Relaxed surfaces of Cu2ZnGeTe2S2 (C2)

Miller indices refer to the conventional cell with roughly a = 12.5 Å, b = 5.6 Å, c = 5.6 Å, beta = 115.3°. A slab's termination, or an adsorbate's site, needn't be the most stable one. Unless it was free, the lattice is the bulk crystal's, which may come from another functional.

A (100) slab (6 Cu, 3 Ge, 6 S, 6 Te and 3 Zn atoms), relaxed in r2SCAN:
24
Lattice="5.6479 0 0 0 5.6476 0 0 0 31.196" pbc="T T F"
Cu 0.169 5.465 8.209
Te 4.206 1.583 8.26
S 1.608 3.982 8.635
Zn 2.718 0.033 9.903
Ge 0.166 2.828 9.959
S 1.385 1.434 11.326
Te 4.276 4.237 11.521
Cu 0 0.365 12.788
Cu 2.779 2.552 12.754
Te 1.442 4.33 14.069
S 4.212 1.461 14.181
Ge 3.014 0.088 15.598
Zn 5.449 2.912 15.598
S 4.212 4.363 17.015
Te 1.442 1.494 17.127
Cu 2.779 3.272 18.442
Cu 0 5.459 18.408
Te 4.276 1.587 19.675
S 1.385 4.39 19.87
Ge 0.166 2.996 21.237
Zn 2.718 0.143 21.293
S 1.608 1.842 22.561
Te 4.206 4.242 22.936
Cu 0.169 0.359 22.987

A (100) slab (6 Cu, 3 Ge, 6 S, 6 Te and 3 Zn atoms), relaxed in r2SCAN with the first 12 atoms held:
24
Lattice="5.6479 0 0 0 5.6476 0 0 0 29.9197" pbc="T T F"
S 4.251 4.192 11.359
Te 1.474 1.316 11.495
Cu 2.836 3.092 12.777
Cu 0.012 5.291 12.782
Te 4.298 1.419 14.064
S 1.427 4.191 14.201
Zn 2.668 0 15.603
Ge 0.215 2.824 15.603
S 1.427 1.456 17.006
Te 4.298 4.228 17.143
Cu 0.012 0.357 18.424
Cu 2.836 2.555 18.43
Te 0.734 4.153 7.734
S 4.086 1.351 8.53
Cu 2.802 3.134 8.616
Cu 0.506 0.538 9.2
Ge 2.906 5.397 9.74
Zn 5.463 2.894 9.881
Te 1.485 4.338 19.676
S 4.246 1.452 19.83
Ge 3.045 0.063 21.289
Zn 5.534 2.885 21.305
S 4.306 4.421 22.533
Te 1.552 1.494 22.823

A (111) slab (8 Cu, 4 Ge, 8 S, 8 Te and 4 Zn atoms), relaxed in r2SCAN with the first 16 atoms held:
32
Lattice="6.881 0 0 -0.0727 7.9868 0 0 0 25.1765" pbc="T T F"
Cu 2.106 3.814 10.408
Zn 5.585 6.151 10.49
Ge 5.774 1.897 10.705
Cu 2.395 0.265 10.767
S 4.576 0.062 11.416
S 1.085 2.027 11.401
Te 1.201 6.025 11.38
Te 4.427 3.984 11.491
Cu 4.351 7.828 13.685
Zn 1.022 2.179 13.767
Cu 4.64 4.279 14.045
Ge 1.138 5.911 13.982
Te 3.519 2.052 14.657
S 6.822 4.076 14.694
S 3.331 6.041 14.678
Te 6.745 0.012 14.769
Ge 3.548 5.769 6.908
Cu 6.642 7.703 7.836
Te 5.818 2.007 8.046
Zn 3.254 2.137 7.954
Cu 0.097 4.234 8.014
S 2.261 4.124 8.124
Te 2.205 7.811 8.123
S 5.54 5.878 8.18
Cu 6.699 3.905 17.043
Zn 3.33 6.205 17.107
Ge 3.472 1.986 17.273
Cu 0.1 0.345 17.351
S 2.327 0.162 17.939
S 5.648 2.093 17.912
Te 5.782 6.103 17.999
Te 2.168 4.056 18.204

A (10-1) slab (16 Cu, 8 Ge, 16 S, 16 Te and 8 Zn atoms), relaxed in r2SCAN:
64
Lattice="11.2956 0 0 0 11.2958 0 0 0 25.5538" pbc="T T F"
Ge 6.602 3.549 7.5
Te 4.152 4.256 8.265
S 6.907 6.926 8.269
Cu 8.288 5.264 8.409
Te 1.316 6.933 8.432
Te 3.666 10.236 8.428
S 10.217 10.262 8.368
Cu 8.525 0.253 8.524
Te 1.937 1.129 8.534
S 6.766 1.436 8.52
S 10.061 4.016 8.604
Zn 10.375 8.089 8.958
Cu 8.341 2.81 9.604
Zn 5.427 5.937 9.767
Cu 8.063 7.787 9.88
Zn 5.386 0.16 9.972
Ge 0.071 5.264 9.956
Ge 0.152 11.247 10.029
Cu 3.019 2.822 10.116
Cu 2.633 8.511 10.105
Te 7.075 9.783 11.236
Te 9.695 1.4 11.343
S 1.511 4.129 11.316
Te 6.988 4.216 11.348
S 4.051 7.11 11.309
Te 9.836 6.927 11.424
S 1.324 9.879 11.429
S 4.203 1.459 11.526
Cu 2.804 5.598 12.518
Cu 2.833 11.215 12.496
Zn 11.227 3.069 12.689
Ge 5.486 8.287 12.679
Ge 5.633 2.639 12.875
Zn 11.188 8.717 12.865
Cu 8.315 11.246 13.036
Cu 8.286 5.567 13.058
S 6.916 7.107 14.028
Te 1.283 1.279 14.13
S 9.795 4.231 14.125
S 7.068 1.462 14.245
Te 1.424 7.048 14.21
S 9.608 9.777 14.238
Te 4.131 9.864 14.206
Te 4.044 4.136 14.318
Cu 8.486 2.863 15.448
Cu 8.1 8.47 15.438
Ge 10.967 5.599 15.525
Zn 5.733 5.808 15.582
Ge 11.048 10.912 15.598
Cu 3.056 2.139 15.674
Zn 5.692 0.289 15.787
Cu 2.778 8.458 15.95
Zn 0.744 2.441 16.596
S 1.058 9.664 16.949
Cu 2.594 5.901 17.03
Te 9.182 6.777 17.02
S 4.353 7.084 17.034
Te 9.803 1.285 17.122
Te 7.454 4.588 17.125
Cu 2.831 10.912 17.145
S 0.902 4.614 17.186
S 4.212 1.278 17.285
Te 6.967 9.904 17.289
Ge 4.517 9.197 18.054

A (31-1) slab (8 Cu, 4 Ge, 8 S, 8 Te and 4 Zn atoms), relaxed in r2SCAN with the first 16 atoms held:
32
Lattice="6.9531 0 0 -0.0715 7.9868 0 0 0 25.0456" pbc="T T F"
Te 6.774 3.88 10.374
S 3.392 5.916 10.42
S 6.847 7.944 10.456
Te 3.498 1.927 10.556
Cu 4.658 7.706 11.066
Zn 1.139 6.049 11.15
Ge 1.024 1.792 11.363
Cu 4.436 4.152 11.428
Te 4.409 7.853 13.617
S 1.098 1.902 13.664
S 4.553 3.93 13.7
Te 1.132 5.899 13.8
Cu 2.364 3.691 14.31
Zn 5.798 2.034 14.394
Ge 5.612 5.764 14.607
Cu 2.142 0.137 14.672
Te 2.146 7.841 7.012
Te 5.783 5.906 7.194
S 5.797 1.926 7.283
S 2.309 3.944 7.292
Zn 3.578 2.016 7.838
Cu 0.084 3.688 7.802
Cu 6.81 0.142 8.131
Ge 3.345 5.785 8.084
S 5.709 5.927 16.921
Te 2.241 3.769 16.954
S 2.233 7.959 16.964
Te 5.694 1.82 17.081
Zn 3.401 6.031 17.123
Cu 0.057 7.728 17.085
Cu 6.746 4.038 17.265
Ge 3.306 1.671 18.346
